Relaxed structures from a DFT study of Li on Zn's site next to Mg on Zn's site in ZnO (P63mc)

They can include metastable forms, forms that only their symmetry keeps from distorting, and reference structures, such as a clean host or a free molecule. Many lattices were held, and may come from another functional. Learned potentials proposed many of the starting structures, and made any amorphous part.

A supercell with the defect (1 Li, 1 Mg, 70 O and 68 Zn atoms, charge -1), relaxed in r2SCAN:
140
Lattice="0 11.2078 -5.2115 8.0885 -8.4059 -5.2115 -8.0885 -8.4059 -5.2115" pbc="T T T"
O -0.003 -9.352 -13.649
O 0.001 -3.734 -13.644
Zn 0.034 -7.457 -13.074
Mg 1.618 -4.688 -13.073
Zn -1.619 -4.666 -13.038
Zn -3.249 -1.86 -13.021
Zn -0.01 -1.87 -13.037
Zn 3.245 -1.87 -13.038
O -3.244 -7.476 -11.053
O -0.007 -7.477 -11.06
O 3.243 -7.478 -11.059
O -1.624 -4.67 -11.052
O 1.618 -4.661 -11.089
O -0.005 -1.862 -11.052
O 3.241 -1.862 -11.052
O 1.618 0.941 -11.055
O -0.009 -13.079 -11.04
O -1.626 -10.278 -11.049
O 1.618 -10.282 -11.045
O -3.244 -1.872 -11.045
O -4.852 0.931 -11.043
O -1.62 0.942 -11.048
O 4.855 0.942 -11.048
Zn 1.618 -6.533 -10.464
Zn 0.019 -14.975 -10.422
Zn 1.618 -12.155 -10.424
Zn -1.623 -12.146 -10.421
Zn -0.003 -9.34 -10.434
Zn -1.62 -6.544 -10.438
Zn -3.241 -3.735 -10.421
Zn 0.005 -3.74 -10.442
Zn 3.23 -3.739 -10.442
Zn -4.87 -0.894 -10.426
Zn -1.631 -0.927 -10.431
Zn 1.617 -0.93 -10.439
Zn 4.866 -0.927 -10.431
Li -6.47 1.859 -10.406
Zn -3.279 1.861 -10.427
Zn -0.006 1.873 -10.43
Zn 3.241 1.873 -10.43
Zn 6.514 1.861 -10.427
O -1.621 -6.54 -8.452
O 1.618 -6.538 -8.469
O 4.856 -6.54 -8.452
O 0.001 -3.739 -8.458
O 3.235 -3.739 -8.458
O 1.618 -0.934 -8.458
O 0.001 1.871 -8.45
O 3.234 1.87 -8.45
O -1.627 -12.137 -8.441
O 1.617 -12.143 -8.441
O -3.245 -9.34 -8.449
O -0.004 -9.342 -8.449
O 3.239 -9.342 -8.449
O -4.86 -6.547 -8.44
O -6.471 -3.745 -8.434
O -3.238 -3.743 -8.44
O 6.473 -3.743 -8.441
O -4.85 -0.946 -8.438
O -1.617 -0.936 -8.45
O 4.853 -0.935 -8.45
O -6.471 1.88 -8.424
O -3.227 1.87 -8.439
O 6.463 1.87 -8.439
O -4.854 4.672 -8.433
O -1.609 4.677 -8.443
O 1.618 4.673 -8.447
O 4.844 4.677 -8.443
Zn -4.887 0.948 -7.861
Zn -4.875 -10.262 -7.765
Zn -1.631 -10.267 -7.814
Zn 1.618 -10.273 -7.826
Zn 4.865 -10.267 -7.814
Zn -3.241 -7.475 -7.813
Zn 0.001 -7.47 -7.833
Zn 3.234 -7.471 -7.833
Zn -4.855 -4.685 -7.805
Zn -1.616 -4.674 -7.823
Zn 1.618 -4.674 -7.831
Zn 4.851 -4.674 -7.824
Zn -6.47 -1.87 -7.818
Zn -3.237 -1.869 -7.819
Zn 0 -1.871 -7.832
Zn 3.235 -1.87 -7.832
Zn 6.471 -1.869 -7.819
Zn -1.62 0.935 -7.822
Zn 1.617 0.934 -7.827
Zn 4.856 0.935 -7.822
Zn -3.233 3.741 -7.828
Zn 0.002 3.736 -7.813
Zn 3.232 3.736 -7.814
Zn -1.603 6.547 -7.808
Zn 1.617 6.544 -7.808
O 1.618 -4.668 -5.851
O 0.003 -1.869 -5.856
O 3.232 -1.869 -5.856
O 1.618 0.932 -5.852
O -6.471 -7.47 -5.812
O -3.224 -7.467 -5.836
O 0.005 -7.467 -5.85
O 3.231 -7.466 -5.85
O 6.459 -7.467 -5.836
O -4.845 -4.673 -5.828
O -1.609 -4.668 -5.843
O 4.845 -4.668 -5.843
O -3.228 -1.872 -5.838
O -1.609 0.93 -5.842
O -3.23 3.736 -5.84
O 0.003 3.728 -5.836
O 3.232 3.728 -5.835
O -1.609 6.533 -5.833
O 1.618 6.524 -5.834
O -0.001 9.337 -5.832
Zn -4.871 -6.568 -5.211
Zn -1.615 -6.536 -5.213
Zn 1.617 -6.532 -5.214
Zn 4.851 -6.537 -5.213
Zn -3.231 -3.741 -5.209
Zn 0.005 -3.729 -5.209
Zn 3.231 -3.729 -5.209
Zn -4.85 -0.934 -5.223
Zn -1.609 -0.937 -5.209
Zn 1.617 -0.934 -5.213
Zn 4.844 -0.938 -5.209
Zn -3.234 1.862 -5.226
Zn 0.006 1.86 -5.201
Zn 3.228 1.86 -5.201
Zn -1.612 4.671 -5.21
Zn 1.617 4.669 -5.201
Zn 0.017 7.511 -5.214
O 1.618 -0.932 -3.255
O -3.226 -3.731 -3.23
O 0.006 -3.728 -3.238
O 3.229 -3.728 -3.238
O -1.608 -0.934 -3.237
O 0.007 1.859 -3.229
Zn 0.02 -1.856 -2.554
Zn -1.613 0.93 -2.602
Zn 0.001 3.722 -2.593
Zn 1.617 0.908 -2.539
